Relaxed point defects in GeSi6C7 (P63)

Each is one defect in a periodic cell, named by the atoms that it adds and removes. Nearby atoms may have rearranged, and its site needn't be the most stable one. Unless it was free, the lattice is the bulk crystal's, which may come from another functional.

One C vacancy (C41Ge6Si36, charge -4), relaxed in r2SCAN:
83
Lattice="8.1895 0 -5.0857 -4.0948 7.0923 -5.0857 4.0948 7.0923 5.0857" pbc="T T T"
Si 5.23 8.474 -7.654
Si 4.698 5.427 -7.638
Si 2.362 7.426 -7.645
C 6.959 3.297 -5.764
C 7.568 6.509 -5.761
C 1.833 4.376 -5.737
C 4.701 5.414 -5.736
C -0.611 6.488 -5.736
C 2.344 7.406 -5.73
C 5.238 8.458 -5.736
C 2.871 10.412 -5.722
C 5.924 11.463 -5.721
Si 7.574 1.68 -5.087
Si 5.291 3.719 -5.079
Ge 0 4.726 -5.072
Si 2.961 5.737 -5.09
Si -2.355 6.785 -5.09
Si 5.86 6.784 -5.084
Si 0.602 7.766 -5.081
Si 3.486 8.783 -5.101
Si 6.417 9.798 -5.093
Ge 4.094 11.82 -5.082
Si 7.026 12.811 -5.103
Ge 8.195 4.726 -4.699
C 4.714 0.605 -3.192
C 7.583 1.651 -3.195
C 2.254 2.703 -3.204
C 5.324 3.764 -3.198
C 2.945 5.728 -3.192
C -2.337 6.773 -3.191
C 5.835 6.795 -3.19
C 0.622 7.687 -3.199
C 8.786 7.701 -3.198
C 3.487 8.778 -3.181
C -1.821 9.808 -3.2
C 6.358 9.803 -3.193
C 1.216 10.868 -3.197
C 9.409 10.876 -3.203
C 7.032 12.818 -3.182
C 0.002 4.724 -3.098
C 4.094 11.821 -3.07
Si 7.212 3.572 -2.594
Si 9.662 4.451 -2.598
Si 4.73 5.42 -2.566
Si 7.697 6.17 -2.592
Si 2.351 7.401 -2.552
Si 5.248 8.429 -2.559
Ge 4.116 2.381 -2.543
Si -1.168 3.365 -2.515
Si 1.766 4.393 -2.516
Si -0.593 6.419 -2.513
Ge 8.194 9.434 -2.542
Ge -0.025 9.466 -2.545
Si 2.92 10.46 -2.545
Si 5.86 11.486 -2.543
Si 3.504 13.521 -2.542
C 1.151 1.36 -0.653
C 1.858 4.37 -0.681
C 2.338 7.404 -0.65
C 10.527 7.395 -0.65
C 2.874 10.409 -0.653
C 4.099 2.357 -0.552
C 4.708 5.418 -0.65
C 7.581 6.495 -0.632
C 5.241 8.451 -0.647
C 0.602 12.509 -0.647
C 0.001 9.462 -0.55
C 8.185 9.459 -0.548
Si 2.325 2.714 0.007
Si 5.275 3.724 -0.01
Si 2.945 5.713 0
Si 5.862 6.774 -0.015
Si 0.575 7.745 0.006
Si 8.778 7.754 -0.005
Si 3.487 8.75 -0.004
Si 6.425 9.775 0.005
Si 1.161 10.822 0.002
C 2.963 5.731 1.89
C 5.859 6.776 1.904
C 3.488 8.766 1.896
Si 4.673 5.424 2.523
Si 2.325 7.375 2.519
Si 5.236 8.444 2.533

One C vacancy (C41Ge6Si36, charge +2), relaxed in r2SCAN:
83
Lattice="8.1895 0 -5.0857 -4.0948 7.0923 -5.0857 4.0948 7.0923 5.0857" pbc="T T T"
Si 4.69 5.418 -7.632
Si 2.35 7.404 -7.634
Si 5.249 8.442 -7.628
C 6.971 3.32 -5.741
C 1.822 4.374 -5.738
C 4.694 5.413 -5.73
C -0.612 6.486 -5.735
C 7.576 6.488 -5.737
C 2.341 7.406 -5.729
C 5.247 8.453 -5.728
C 2.88 10.407 -5.724
C 5.913 11.469 -5.737
Si 7.584 1.673 -5.092
Si 5.261 3.726 -5.096
Ge 0.005 4.737 -5.073
Ge 8.181 4.727 -5.083
Si 2.949 5.731 -5.096
Si -2.34 6.787 -5.083
Si 5.839 6.774 -5.095
Si 0.603 7.752 -5.088
Si 3.496 8.746 -5.099
Si 6.417 9.788 -5.087
Si 7.019 12.828 -5.087
C 4.705 0.598 -3.194
C 7.597 1.679 -3.182
C 2.262 2.706 -3.195
C 5.31 3.766 -3.2
C 2.939 5.726 -3.186
C -2.347 6.774 -3.185
C 5.844 6.77 -3.185
C 0.62 7.72 -3.2
C 8.796 7.698 -3.203
C 3.486 8.757 -3.191
C -1.808 9.818 -3.201
C 6.362 9.803 -3.199
C 9.405 10.865 -3.198
C 7.026 12.821 -3.188
C -0.001 4.736 -3.096
C 8.186 4.727 -3.092
C 4.063 11.817 -3.101
Ge 4.09 2.357 -2.57
Si 7.022 3.364 -2.564
Si 4.691 5.419 -2.576
Si -1.171 3.372 -2.539
Si 1.759 4.395 -2.541
Si 9.938 4.396 -2.534
Si -0.608 6.427 -2.532
Si 7.592 6.422 -2.544
Si 2.346 7.39 -2.541
Si 5.258 8.442 -2.543
Ge 0.009 9.468 -2.538
Ge 8.191 9.458 -2.535
Si 3.041 10.407 -2.484
Si 5.865 11.48 -2.535
Si 3.501 13.514 -2.529
C 1.821 4.376 -0.654
C 7.577 6.485 -0.653
C 1.149 1.358 -0.642
C 4.689 5.417 -0.631
C 2.341 7.403 -0.642
C 10.528 7.41 -0.641
C 5.245 8.446 -0.642
C 0.007 9.467 -0.562
C 8.186 9.455 -0.551
C 2.872 10.409 -0.649
C 0.6 12.503 -0.639
C 4.08 2.35 -0.546
Si 5.245 3.713 -0.205
Si 2.313 2.698 -0.002
Ge 8.185 4.734 0
Si 2.93 5.731 -0.012
Si 5.848 6.777 -0.013
Si 0.597 7.758 -0.004
Si 8.782 7.765 -0.002
Si 3.493 8.743 0.001
Si 6.422 9.782 -0.001
Si 1.165 10.816 0.016
C 2.929 5.72 1.892
C 5.851 6.749 1.894
C 3.488 8.771 1.901
Si 2.336 7.424 2.544
Si 5.227 8.457 2.546
Si 4.632 5.533 2.594

One C vacancy (C41Ge6Si36, charge -2), loosely relaxed in r2SCAN:
83
Lattice="8.1895 0 -5.0857 -4.0948 7.0923 -5.0857 4.0948 7.0923 5.0857" pbc="T T T"
Si 5.244 8.445 -7.656
Si 4.694 5.411 -7.639
Si 2.381 7.484 -7.642
C 6.942 3.28 -5.811
C 7.561 6.466 -5.757
C 2.921 10.476 -5.765
C 1.833 4.385 -5.735
C 4.696 5.417 -5.741
C -0.606 6.494 -5.736
C 2.355 7.432 -5.733
C 5.251 8.459 -5.74
C 5.958 11.459 -5.672
Si 7.586 1.682 -5.092
Si 5.283 3.733 -5.091
Si 2.955 5.749 -5.097
Si -2.348 6.773 -5.096
Si 5.837 6.784 -5.093
Si 0.61 7.772 -5.09
Si 3.498 8.814 -5.122
Si 6.431 9.777 -5.066
Si 7.05 12.826 -5.076
Ge 8.137 4.663 -4.972
Ge 4.113 11.845 -5.043
C 4.721 0.626 -3.184
C 7.626 1.755 -3.207
C 2.287 2.706 -3.195
C 5.401 3.829 -3.219
C 2.93 5.726 -3.193
C -2.34 6.749 -3.196
C 5.776 6.83 -3.189
C 8.753 7.582 -3.184
C 0.621 7.669 -3.204
C 3.472 8.793 -3.193
C -1.766 9.743 -3.205
C 6.356 9.81 -3.179
C 9.383 10.833 -3.208
C 1.219 10.863 -3.203
C 7.043 12.855 -3.172
C -0.009 4.703 -3.111
C 4.103 11.835 -3.057
Si -1.185 3.337 -2.562
Si 7.359 3.803 -2.62
Si 4.694 5.428 -2.566
Si 2.348 7.4 -2.556
Ge 4.173 2.414 -2.549
Si 9.839 4.255 -2.483
Si 1.756 4.386 -2.539
Si 7.457 6.277 -2.481
Si -0.598 6.397 -2.539
Si 5.214 8.47 -2.547
Ge 0.022 9.43 -2.538
Ge 8.176 9.396 -2.531
Si 2.921 10.47 -2.542
Si 5.87 11.51 -2.532
Si 3.501 13.531 -2.533
C 1.159 1.356 -0.651
C 1.819 4.358 -0.67
C 2.87 10.406 -0.654
C 4.122 2.375 -0.56
C 4.686 5.423 -0.644
C 7.563 6.523 -0.585
C 2.33 7.393 -0.645
C 10.526 7.396 -0.637
C 5.234 8.461 -0.639
C 0.602 12.497 -0.643
C 0.005 9.429 -0.541
C 8.187 9.463 -0.546
Si 2.346 2.693 -0.004
Si 5.301 3.743 -0.024
Si 2.918 5.704 -0.003
Si 5.828 6.784 0.013
Si 0.574 7.71 0.008
Si 8.783 7.776 0.018
Si 3.479 8.746 -0.007
Si 6.426 9.787 0.007
Si 1.158 10.803 -0.001
Ge 4.093 11.818 0
C 2.869 5.667 1.908
C 5.824 6.763 1.915
C 3.475 8.731 1.89
Si 4.653 5.396 2.537
Si 2.31 7.349 2.542
Si 5.24 8.443 2.538

One C vacancy (C41Ge6Si36, charge -3, atomic moments summing to 0.5 μB), relaxed in r2SCAN:
83
Lattice="8.1895 0 -5.0857 -4.0948 7.0923 -5.0857 4.0948 7.0923 5.0857" pbc="T T T"
Si 5.232 8.46 -7.655
Si 4.696 5.419 -7.637
Si 2.37 7.448 -7.646
C 6.966 3.306 -5.772
C 7.568 6.494 -5.765
C 1.833 4.38 -5.738
C 4.701 5.417 -5.737
C -0.609 6.491 -5.736
C 2.348 7.416 -5.733
C 5.243 8.459 -5.738
C 2.887 10.435 -5.722
C 5.935 11.463 -5.706
Si 7.581 1.682 -5.084
Si 5.291 3.728 -5.08
Ge 0.001 4.726 -5.08
Si 2.958 5.742 -5.095
Si -2.353 6.778 -5.093
Si 5.851 6.786 -5.091
Si 0.605 7.768 -5.086
Si 3.491 8.791 -5.106
Si 6.421 9.791 -5.083
Ge 4.101 11.831 -5.061
Si 7.035 12.818 -5.093
Ge 8.191 4.72 -4.859
C 4.715 0.612 -3.189
C 7.599 1.69 -3.199
C 2.27 2.704 -3.201
C 5.36 3.793 -3.203
C 2.941 5.727 -3.195
C -2.339 6.762 -3.193
C 5.813 6.809 -3.192
C 8.77 7.643 -3.192
C 0.622 7.684 -3.201
C 3.483 8.782 -3.183
C -1.8 9.778 -3.206
C 6.358 9.805 -3.188
C 1.215 10.866 -3.195
C 9.4 10.855 -3.2
C 7.037 12.831 -3.18
C -0.001 4.718 -3.106
C 4.098 11.826 -3.062
Si 7.271 3.669 -2.566
Si 9.728 4.346 -2.555
Si 4.714 5.424 -2.565
Si 2.35 7.4 -2.554
Si 5.236 8.446 -2.553
Ge 4.143 2.394 -2.546
Si -1.171 3.357 -2.533
Si 1.764 4.391 -2.534
Si 7.57 6.207 -2.547
Si -0.595 6.412 -2.531
Ge 8.187 9.414 -2.537
Ge -0.007 9.453 -2.541
Si 2.92 10.464 -2.543
Si 5.865 11.495 -2.54
Si 3.5 13.524 -2.538
C 1.154 1.358 -0.651
C 1.844 4.366 -0.684
C 2.873 10.409 -0.654
C 4.108 2.365 -0.556
C 4.699 5.421 -0.646
C 7.574 6.506 -0.615
C 2.336 7.402 -0.648
C 10.527 7.4 -0.646
C 5.239 8.456 -0.643
C 0.601 12.503 -0.644
C 0.002 9.45 -0.546
C 8.191 9.462 -0.547
Si 2.334 2.703 -0.001
Si 5.281 3.732 -0.009
Si 2.935 5.713 -0.003
Si 5.849 6.778 -0.003
Si 0.576 7.735 0.007
Si 8.78 7.763 0.004
Si 3.484 8.751 -0.004
Si 6.428 9.781 0.004
Si 1.161 10.814 0.004
C 2.917 5.698 1.896
C 5.84 6.769 1.909
C 3.481 8.753 1.896
Si 4.659 5.411 2.531
Si 2.319 7.361 2.529
Si 5.238 8.443 2.536

One C vacancy (C41Ge6Si36, charge +1, atomic moments summing to 0.5 μB), loosely relaxed in r2SCAN:
83
Lattice="8.1895 0 -5.0857 -4.0948 7.0923 -5.0857 4.0948 7.0923 5.0857" pbc="T T T"
Si 4.689 5.416 -7.633
Si 2.347 7.405 -7.637
Si 5.245 8.44 -7.632
C 2.908 10.41 -5.766
C 6.972 3.315 -5.743
C 1.818 4.377 -5.737
C 4.691 5.412 -5.731
C -0.608 6.497 -5.738
C 7.573 6.48 -5.738
C 2.337 7.409 -5.731
C 5.245 8.446 -5.729
C 5.922 11.465 -5.74
Si 7.591 1.668 -5.094
Si 5.26 3.724 -5.094
Ge -0.005 4.736 -5.082
Ge 8.186 4.724 -5.087
Si 2.943 5.736 -5.096
Si -2.34 6.779 -5.091
Si 5.837 6.773 -5.096
Si 0.602 7.773 -5.073
Si 3.493 8.755 -5.112
Si 6.41 9.778 -5.073
Si 7.03 12.822 -5.095
C 4.705 0.607 -3.194
C 7.592 1.672 -3.192
C 2.268 2.703 -3.192
C 5.312 3.773 -3.206
C 2.935 5.729 -3.191
C -2.348 6.768 -3.189
C 5.84 6.78 -3.19
C 0.607 7.717 -3.188
C 8.804 7.685 -3.191
C 3.465 8.771 -3.201
C -1.822 9.806 -3.191
C 6.352 9.805 -3.189
C 9.404 10.861 -3.193
C 7.027 12.818 -3.19
C -0.005 4.73 -3.099
C 8.188 4.729 -3.102
C 4.068 11.824 -3.104
Si 7.027 3.364 -2.57
Si 4.692 5.425 -2.573
Ge 4.103 2.371 -2.539
Si -1.172 3.366 -2.54
Si 1.76 4.393 -2.545
Si 9.941 4.387 -2.54
Si -0.606 6.427 -2.535
Si 7.59 6.42 -2.542
Si 2.333 7.397 -2.546
Si 5.239 8.453 -2.544
Ge 0.006 9.485 -2.472
Ge 8.188 9.452 -2.536
Si 2.959 10.441 -2.538
Si 5.855 11.483 -2.534
Si 3.503 13.521 -2.535
C 1.825 4.373 -0.657
C 4.694 5.436 -0.661
C 7.578 6.487 -0.655
C 2.856 10.414 -0.671
C 1.158 1.358 -0.644
C 2.334 7.404 -0.643
C 10.533 7.405 -0.644
C 5.241 8.456 -0.643
C 8.186 9.455 -0.553
C 0.605 12.492 -0.649
C 4.111 2.384 -0.518
C -0.017 9.44 -0.499
Si 5.309 3.765 -0.085
Si 2.334 2.699 0.011
Ge 8.193 4.732 -0.007
Si 2.943 5.729 -0.025
Si 5.842 6.782 -0.018
Si 0.588 7.748 0.011
Si 8.784 7.766 -0.002
Si 3.486 8.751 -0.012
Si 6.423 9.785 0.002
Si 1.154 10.804 0.019
C 2.944 5.703 1.882
C 5.85 6.746 1.89
C 3.489 8.767 1.894
Si 2.349 7.407 2.542
Si 5.233 8.446 2.541
Si 4.665 5.452 2.558

One C vacancy (C41Ge6Si36, charge -1, atomic moments summing to 0.5 μB), loosely relaxed in r2SCAN:
83
Lattice="8.1895 0 -5.0857 -4.0948 7.0923 -5.0857 4.0948 7.0923 5.0857" pbc="T T T"
Si 4.695 5.414 -7.64
Si 2.368 7.473 -7.633
Si 5.246 8.451 -7.644
C 6.941 3.282 -5.814
C 7.569 6.457 -5.751
C 2.905 10.451 -5.752
C 1.833 4.383 -5.738
C 4.696 5.416 -5.741
C -0.608 6.492 -5.737
C 2.351 7.427 -5.731
C 5.252 8.451 -5.733
C 5.942 11.463 -5.691
Si 7.587 1.688 -5.103
Si 5.279 3.73 -5.107
Si 2.954 5.745 -5.1
Si -2.348 6.776 -5.095
Si 5.848 6.77 -5.093
Si 0.603 7.769 -5.087
Si 3.5 8.791 -5.108
Si 6.428 9.773 -5.07
Si 7.05 12.833 -5.079
Ge 8.162 4.647 -4.991
Ge 4.102 11.834 -5.042
C 4.718 0.626 -3.183
C 7.618 1.776 -3.197
C 2.285 2.71 -3.201
C 5.369 3.822 -3.222
C 2.932 5.731 -3.198
C -2.343 6.763 -3.193
C 5.817 6.794 -3.184
C 8.768 7.589 -3.185
C 0.61 7.683 -3.2
C 3.485 8.78 -3.19
C -1.803 9.783 -3.203
C 6.36 9.807 -3.185
C 9.386 10.838 -3.21
C 1.22 10.862 -3.199
C 7.043 12.858 -3.178
C -0.007 4.71 -3.115
C 4.103 11.829 -3.064
Si -1.181 3.346 -2.567
Si 7.201 3.66 -2.592
Si 4.686 5.433 -2.56
Si 2.344 7.403 -2.556
Ge 4.146 2.399 -2.541
Si 9.914 4.335 -2.491
Si 1.758 4.391 -2.548
Si 7.513 6.299 -2.45
Si -0.598 6.4 -2.538
Si 5.232 8.456 -2.546
Ge 0.011 9.444 -2.534
Ge 8.179 9.406 -2.533
Si 2.926 10.463 -2.54
Si 5.871 11.506 -2.533
Si 3.502 13.526 -2.533
C 1.833 4.36 -0.684
C 2.872 10.406 -0.656
C 1.157 1.358 -0.649
C 4.114 2.371 -0.555
C 4.69 5.421 -0.643
C 7.567 6.515 -0.58
C 2.332 7.397 -0.647
C 10.53 7.401 -0.636
C 5.238 8.457 -0.642
C 0.601 12.498 -0.642
C 0.002 9.432 -0.542
C 8.186 9.458 -0.549
Si 2.338 2.699 -0.01
Si 5.284 3.738 -0.013
Si 2.923 5.713 -0.015
Si 5.826 6.784 0.015
Si 0.578 7.711 0.005
Si 8.787 7.777 0.02
Si 3.482 8.75 -0.011
Si 6.425 9.785 0.002
Si 1.16 10.804 -0.002
Ge 4.093 11.818 -0.002
C 2.896 5.698 1.899
C 5.831 6.768 1.915
C 3.483 8.743 1.887
Si 4.674 5.403 2.541
Si 2.327 7.374 2.542
Si 5.241 8.447 2.537

One Si vacancy (C42Ge6Si35, charge -4), relaxed in r2SCAN:
83
Lattice="8.1895 0 -5.0857 -4.0948 7.0923 -5.0857 4.0948 7.0923 5.0857" pbc="T T T"
Si 4.695 5.418 -7.638
Si 2.35 7.409 -7.637
Si 5.251 8.458 -7.636
C 6.95 3.326 -5.733
C 1.832 4.381 -5.74
C 4.694 5.415 -5.731
C -0.607 6.499 -5.746
C 7.581 6.489 -5.742
C 2.342 7.401 -5.73
C 5.252 8.44 -5.732
C 2.884 10.376 -5.734
C 5.885 11.456 -5.714
Si 7.594 1.681 -5.095
Si 5.259 3.72 -5.087
Ge -0.001 4.742 -5.078
Si 2.949 5.734 -5.064
Si -2.351 6.76 -5.09
Si 5.858 6.774 -5.093
Si 0.589 7.776 -5.086
Si 3.504 8.753 -5.091
Si 6.405 9.795 -5.076
Si 7.04 12.829 -5.144
C 4.705 0.607 -3.187
C 7.593 1.681 -3.18
C 2.267 2.705 -3.214
C 5.308 3.763 -3.215
C 2.944 5.73 -3.184
C -2.34 6.773 -3.178
C 5.853 6.78 -3.202
C 0.603 7.696 -3.213
C 8.801 7.699 -3.199
C 3.501 8.766 -3.201
C -1.831 9.808 -3.194
C 6.356 9.806 -3.185
C 1.219 10.86 -3.197
C 9.41 10.857 -3.19
C 7.036 12.824 -3.196
C -0.002 4.736 -3.106
C 8.187 4.73 -3.087
C 4.086 11.822 -3.089
Si 9.98 4.435 -2.551
Ge 4.087 2.377 -2.532
Si -1.154 3.361 -2.531
Si 7.017 3.378 -2.534
Si 1.764 4.392 -2.483
Si 4.704 5.419 -2.49
Si -0.584 6.421 -2.538
Si 7.596 6.424 -2.535
Si 2.341 7.411 -2.49
Si 5.233 8.436 -2.547
Ge 8.193 9.443 -2.539
Ge -0.001 9.46 -2.531
Si 2.917 10.447 -2.533
Si 5.854 11.493 -2.543
Si 3.482 13.518 -2.545
C 1.715 4.233 -0.718
C 4.901 5.373 -0.717
C 2.261 7.607 -0.721
C 1.155 1.316 -0.634
C 4.096 2.365 -0.551
C 7.605 6.519 -0.642
C 10.529 7.445 -0.62
C 5.242 8.448 -0.65
C 8.178 9.461 -0.554
C 2.899 10.44 -0.644
C 0.629 12.487 -0.62
C -0.038 9.475 -0.534
Si 2.313 2.728 -0.014
Si 5.244 3.772 -0.018
Ge 0.064 4.73 -0.006
Ge 8.164 4.731 0
Si 5.809 6.738 -0.029
Si 0.635 7.765 -0.021
Si 8.8 7.777 0.008
Si 3.458 8.726 -0.028
Si 6.412 9.772 -0.003
Si 1.173 10.809 0.001
C 5.845 6.77 1.897
C 3.494 8.772 1.9
C 2.941 5.731 2.101
Si 4.648 5.425 2.517
Si 2.365 7.365 2.518
Si 5.237 8.441 2.539

One Si vacancy (C42Ge6Si35, charge -3, atomic moments summing to 0.5 μB), loosely relaxed in r2SCAN:
83
Lattice="8.1895 0 -5.0857 -4.0948 7.0923 -5.0857 4.0948 7.0923 5.0857" pbc="T T T"
Si 4.693 5.422 -7.642
Si 2.35 7.406 -7.639
Si 5.25 8.457 -7.629
C 6.981 3.331 -5.742
C 1.832 4.381 -5.739
C 4.7 5.416 -5.734
C -0.607 6.498 -5.741
C 7.583 6.498 -5.744
C 2.347 7.403 -5.733
C 5.256 8.442 -5.729
C 2.889 10.376 -5.734
C 5.882 11.46 -5.705
Si 7.587 1.676 -5.091
Si 5.272 3.725 -5.09
Ge -0.003 4.737 -5.081
Si 2.953 5.735 -5.079
Si -2.349 6.773 -5.092
Si 5.856 6.776 -5.09
Si 0.598 7.769 -5.087
Si 3.507 8.75 -5.087
Si 6.402 9.799 -5.068
Si 7.037 12.83 -5.137
C 4.702 0.604 -3.189
C 7.595 1.68 -3.179
C 2.267 2.705 -3.206
C 5.315 3.76 -3.218
C 2.957 5.742 -3.189
C -2.341 6.777 -3.182
C 5.853 6.778 -3.2
C 0.604 7.697 -3.215
C 8.796 7.7 -3.201
C 3.504 8.766 -3.197
C -1.83 9.81 -3.183
C 6.355 9.805 -3.179
C 1.22 10.857 -3.195
C 9.406 10.86 -3.191
C 7.035 12.824 -3.197
C -0.003 4.733 -3.097
C 8.19 4.73 -3.078
C 4.084 11.821 -3.083
Ge 4.097 2.371 -2.537
Si -1.162 3.355 -2.546
Si 7.019 3.373 -2.531
Si 1.781 4.41 -2.546
Si 9.978 4.433 -2.531
Si 4.711 5.413 -2.505
Si -0.586 6.428 -2.54
Si 7.594 6.429 -2.531
Si 2.339 7.421 -2.491
Si 5.235 8.437 -2.541
Ge 8.191 9.444 -2.539
Ge 0.004 9.459 -2.523
Si 2.919 10.446 -2.53
Si 5.854 11.494 -2.543
Si 3.482 13.515 -2.543
C 1.723 4.228 -0.726
C 4.866 5.357 -0.718
C 2.259 7.585 -0.717
C 1.152 1.35 -0.641
C 4.11 2.362 -0.554
C 7.588 6.51 -0.64
C 10.525 7.441 -0.629
C 5.242 8.447 -0.641
C 8.189 9.464 -0.552
C 2.894 10.435 -0.64
C 0.623 12.503 -0.627
C -0.042 9.484 -0.532
Si 2.352 2.698 0.018
Si 5.255 3.759 -0.01
Ge 8.162 4.729 0.009
Ge 0.034 4.759 0.023
Si 5.794 6.736 -0.024
Si 0.633 7.779 -0.019
Si 8.795 7.772 0.005
Si 3.451 8.721 -0.029
Si 6.416 9.775 -0.005
Si 1.169 10.819 0
C 5.841 6.765 1.896
C 3.49 8.766 1.898
C 2.931 5.718 2.074
Si 4.643 5.419 2.513
Si 2.356 7.357 2.508
Si 5.231 8.434 2.526

One Ge vacancy (C42Ge5Si36, charge -4), relaxed in r2SCAN:
83
Lattice="8.1895 0 -5.0857 -4.0948 7.0923 -5.0857 4.0948 7.0923 5.0857" pbc="T T T"
Si 4.709 5.424 -7.632
Si 2.357 7.419 -7.638
Si 5.242 8.452 -7.632
C 6.874 3.204 -5.79
C 7.529 6.633 -5.788
C 1.825 4.38 -5.741
C 4.698 5.416 -5.732
C -0.608 6.481 -5.741
C 2.344 7.399 -5.732
C 5.217 8.464 -5.72
C 2.848 10.399 -5.73
C 5.949 11.452 -5.728
Si 7.574 1.72 -5.112
Si 5.323 3.724 -5.101
Si 2.964 5.733 -5.091
Si -2.351 6.792 -5.092
Si 5.893 6.767 -5.112
Si 0.603 7.756 -5.08
Si 3.482 8.771 -5.093
Si 6.432 9.775 -5.086
Si 7.042 12.815 -5.093
Ge 0.001 4.727 -5.048
C 4.71 0.611 -3.189
C 7.589 1.678 -3.188
C 2.257 2.712 -3.204
C 5.309 3.773 -3.197
C 2.944 5.736 -3.196
C -2.343 6.774 -3.197
C 5.849 6.776 -3.187
C 0.618 7.69 -3.204
C 8.804 7.703 -3.194
C 3.492 8.771 -3.181
C -1.825 9.802 -3.195
C 6.366 9.8 -3.19
C 1.212 10.865 -3.193
C 9.412 10.876 -3.206
C 7.039 12.823 -3.181
C 0.001 4.728 -3.087
C 4.096 11.82 -3.105
C 8.19 4.73 -2.959
Si 7.054 3.41 -2.577
Si 9.901 4.406 -2.576
Si 7.616 6.374 -2.575
Si 5.248 8.436 -2.553
Ge 4.089 2.382 -2.524
Si -1.165 3.369 -2.469
Si 1.76 4.399 -2.466
Si 4.7 5.422 -2.547
Si -0.594 6.42 -2.466
Si 2.343 7.398 -2.545
Ge -0.01 9.444 -2.524
Ge 8.211 9.457 -2.523
Si 2.925 10.461 -2.546
Si 5.859 11.488 -2.544
Si 3.504 13.514 -2.543
C 1.968 4.351 -0.699
C 2.882 10.415 -0.657
C 1.154 1.359 -0.647
C 4.72 5.436 -0.634
C 7.58 6.521 -0.642
C 2.342 7.409 -0.647
C 10.536 7.376 -0.634
C 5.237 8.456 -0.648
C 0.61 12.516 -0.648
C 4.1 2.337 -0.537
C 0.022 9.479 -0.536
C 8.164 9.467 -0.535
Ge 8.189 4.728 -0.052
Si 2.302 2.746 -0.014
Si 5.25 3.727 -0.003
Si 2.91 5.699 -0.026
Si 5.853 6.785 -0.007
Si 0.564 7.717 -0.013
Si 8.792 7.776 -0.001
Si 3.484 8.752 -0.006
Si 6.414 9.783 0.006
Si 1.172 10.831 0.004
C 2.942 5.731 1.897
C 5.851 6.776 1.905
C 3.497 8.767 1.89
Si 4.682 5.425 2.532
Si 2.345 7.404 2.54
Si 5.236 8.458 2.541

One Ge vacancy (C42Ge5Si36, charge -3, atomic moments summing to 0.5 μB), loosely relaxed in r2SCAN:
83
Lattice="8.1895 0 -5.0857 -4.0948 7.0923 -5.0857 4.0948 7.0923 5.0857" pbc="T T T"
Si 4.707 5.423 -7.631
Si 2.358 7.418 -7.643
Si 5.237 8.442 -7.626
C 6.899 3.211 -5.785
C 7.549 6.617 -5.787
C 1.824 4.381 -5.744
C 4.702 5.414 -5.731
C -0.615 6.486 -5.742
C 2.337 7.407 -5.735
C 5.222 8.458 -5.717
C 2.847 10.404 -5.731
C 5.946 11.449 -5.72
Si 7.563 1.714 -5.11
Si 5.336 3.723 -5.101
Ge 0 4.731 -5.061
Si 2.961 5.735 -5.102
Si -2.356 6.782 -5.089
Si 5.9 6.759 -5.112
Si 0.594 7.758 -5.082
Si 3.482 8.772 -5.094
Si 6.43 9.773 -5.082
Si 7.039 12.811 -5.089
C 4.708 0.611 -3.191
C 7.59 1.679 -3.188
C 2.262 2.713 -3.203
C 5.315 3.776 -3.198
C 2.941 5.734 -3.197
C -2.341 6.771 -3.197
C 5.854 6.772 -3.189
C 0.617 7.694 -3.207
C 8.808 7.706 -3.193
C 3.493 8.772 -3.182
C -1.828 9.799 -3.183
C 6.368 9.798 -3.189
C 1.21 10.864 -3.19
C 9.413 10.874 -3.2
C 7.039 12.822 -3.179
C -0.011 4.73 -3.088
C 4.094 11.821 -3.099
C 8.208 4.728 -2.972
Si 7.063 3.413 -2.579
Si 9.904 4.404 -2.554
Si 4.703 5.425 -2.56
Si 7.622 6.371 -2.579
Si 2.344 7.406 -2.551
Si 5.25 8.435 -2.557
Ge 4.099 2.38 -2.538
Si -1.169 3.362 -2.464
Si 1.744 4.404 -2.537
Si -0.594 6.428 -2.469
Ge -0.006 9.443 -2.515
Ge 8.208 9.456 -2.519
Si 2.926 10.462 -2.543
Si 5.86 11.486 -2.549
Si 3.502 13.515 -2.546
C 1.986 4.35 -0.711
C 2.879 10.419 -0.654
C 1.144 1.351 -0.646
C 4.695 5.426 -0.642
C 7.571 6.509 -0.647
C 2.336 7.422 -0.649
C 10.53 7.37 -0.632
C 5.237 8.456 -0.649
C 0.606 12.511 -0.647
C 4.083 2.358 -0.543
C 0.021 9.481 -0.532
C 8.172 9.467 -0.532
Si 2.291 2.692 0.02
Si 5.252 3.726 0.004
Ge 8.19 4.727 -0.038
Si 2.925 5.757 0.008
Si 5.847 6.786 -0.009
Si 0.561 7.726 -0.009
Si 8.786 7.77 -0.003
Si 3.487 8.762 -0.005
Si 6.419 9.785 -0.002
Si 1.17 10.831 0.011
C 2.939 5.734 1.908
C 5.848 6.777 1.901
C 3.5 8.772 1.888
Si 4.686 5.426 2.536
Si 2.345 7.414 2.547
Si 5.234 8.455 2.538
